Relaxed point defects in HfBeGe (P63/mmc)

Each is one defect in a periodic cell, named by the atoms that it adds and removes. Nearby atoms may have rearranged, and its site needn't be the most stable one. Unless it was free, the lattice is the bulk crystal's, which may come from another functional.

One Hf vacancy (Be16Ge16Hf15), relaxed in r2SCAN:
47
Lattice="-5.6191 -3.2442 -7.2166 -5.6191 -3.2442 7.2166 1.873 9.7326 0" pbc="T T T"
Ge -3.747 4.347 -5.521
Be -5.62 -1.075 -5.45
Ge -5.61 1.076 -5.394
Be -3.741 2.173 -5.385
Hf -5.617 -3.243 -3.661
Hf -3.72 -0.046 -3.608
Hf -1.873 3.244 -3.608
Hf -5.626 3.256 -3.608
Be -9.359 -5.404 -1.771
Ge -7.488 -4.323 -1.822
Be -7.496 -2.161 -1.828
Be -3.733 -2.155 -1.847
Ge -5.616 -1.091 -1.835
Be -5.63 1.082 -1.831
Be -1.878 1.086 -1.767
Ge -3.746 2.152 -1.823
Be -3.746 4.322 -1.828
Ge -1.879 5.415 -1.835
Ge -1.847 -1.066 -1.681
Ge -7.51 2.174 -1.696
Hf -9.337 -3.193 -0.002
Hf -5.619 -3.244 0
Hf -7.461 -0.053 0
Hf -3.804 0.001 0.002
Hf -5.561 3.244 -0.002
Hf -1.904 3.297 0
Hf -0.029 6.438 0.002
Ge -9.392 -5.422 1.681
Ge -1.855 1.07 1.696
Be -7.506 -4.333 1.847
Ge -7.486 -2.17 1.835
Ge -3.75 -2.165 1.822
Be -5.619 -1.077 1.828
Be -1.879 -1.085 1.771
Ge -5.619 1.092 1.823
Be -7.487 2.159 1.767
Be -3.735 2.162 1.831
Ge -3.75 4.335 1.835
Be -1.869 5.405 1.828
Hf -3.739 -0.011 3.608
Hf -1.873 3.244 3.608
Hf -5.646 3.29 3.608
Hf -5.621 -3.245 3.661
Be -5.624 1.071 5.385
Ge -3.756 2.168 5.394
Be -3.745 4.319 5.45
Ge -5.618 -1.103 5.521

One Be vacancy (Be15Ge16Hf16), relaxed in r2SCAN:
47
Lattice="-5.6191 -3.2442 -7.2166 -5.6191 -3.2442 7.2166 1.873 9.7326 0" pbc="T T T"
Ge -5.619 0.896 -5.412
Be -3.789 2.139 -5.412
Ge -3.747 4.319 -5.412
Hf -3.72 0.015 -3.593
Hf -5.617 3.222 -3.626
Hf -1.876 3.239 -3.607
Hf -3.745 6.455 -3.597
Be -7.496 -2.165 -1.801
Ge -5.618 -1.081 -1.834
Be -5.622 1.082 -1.788
Be -1.877 1.079 -1.807
Ge -7.49 2.164 -1.804
Ge -3.753 2.162 -1.794
Be -7.493 4.323 -1.821
Be -3.748 4.324 -1.804
Ge -5.623 5.401 -1.814
Ge -1.871 5.408 -1.804
Be -1.874 7.567 -1.788
Ge -0.004 8.646 -1.794
Hf -9.339 -3.229 -0.015
Hf -5.625 -3.244 -0.001
Hf -7.495 -0.005 -0.001
Hf -3.738 0.004 0.017
Hf -5.637 3.258 0.018
Hf -1.902 3.262 -0.011
Hf 0.003 6.466 0.018
Ge -9.525 -5.314 1.804
Be -7.534 -4.35 1.804
Ge -7.498 -2.166 1.804
Be -5.618 -1.081 1.804
Be -1.872 -1.037 1.804
Ge -5.623 1.092 1.804
Ge -1.719 1.17 1.804
Be -3.707 2.142 1.804
Be -7.496 2.211 1.804
Ge -3.753 4.328 1.804
Be -1.834 5.379 1.804
Ge -1.866 7.562 1.804
Hf -5.625 -3.244 3.609
Hf -3.738 0.004 3.592
Hf -5.637 3.258 3.591
Hf -1.902 3.262 3.62
Ge -5.618 -1.081 5.442
Be -5.622 1.082 5.396
Ge -3.753 2.162 5.402
Be -3.748 4.324 5.412
Hf -3.745 6.455 7.205

One Ge vacancy (Be16Ge15Hf16), relaxed in r2SCAN:
47
Lattice="-5.6191 -3.2442 -7.2166 -5.6191 -3.2442 7.2166 1.873 9.7326 0" pbc="T T T"
Be -5.631 -1.077 -5.398
Ge -5.629 1.086 -5.364
Be -3.756 2.173 -5.411
Ge -3.738 4.34 -5.409
Hf -5.638 -3.178 -3.577
Hf -7.506 -0.045 -3.594
Hf -3.756 -0.037 -3.582
Hf -5.627 3.303 -3.612
Hf -1.882 3.252 -3.585
Ge -7.502 -4.287 -1.804
Be -7.397 -2.088 -1.804
Be -3.859 -2.084 -1.804
Be -5.63 -1.034 -1.804
Be -1.909 1.102 -1.804
Ge -7.343 2.061 -1.804
Ge -3.898 2.08 -1.804
Be -7.488 4.28 -1.804
Be -3.754 4.298 -1.804
Ge -1.889 5.446 -1.804
Ge -0.01 8.641 -1.804
Hf -9.369 -3.231 0.008
Hf -5.638 -3.178 -0.031
Hf -7.506 -0.045 -0.014
Hf -3.756 -0.037 -0.027
Hf -5.627 3.303 0.004
Hf -1.882 3.252 -0.023
Hf 0.001 6.49 0.001
Ge -9.373 -5.4 1.807
Be -7.493 -4.323 1.807
Ge -7.506 -2.163 1.844
Ge -3.754 -2.155 1.802
Be -5.631 -1.077 1.789
Be -1.874 -1.079 1.801
Ge -5.629 1.086 1.756
Ge -1.887 1.081 1.765
Be -7.492 2.175 1.819
Be -3.756 2.173 1.802
Ge -3.738 4.34 1.801
Be -1.873 5.419 1.79
Hf -3.75 0.013 3.601
Hf -5.618 3.246 3.608
Hf -3.732 6.479 3.636
Ge -5.618 -1.084 5.412
Be -5.634 1.092 5.412
Ge -3.741 2.157 5.412
Be -3.719 4.346 5.412
Hf -3.732 6.479 7.189
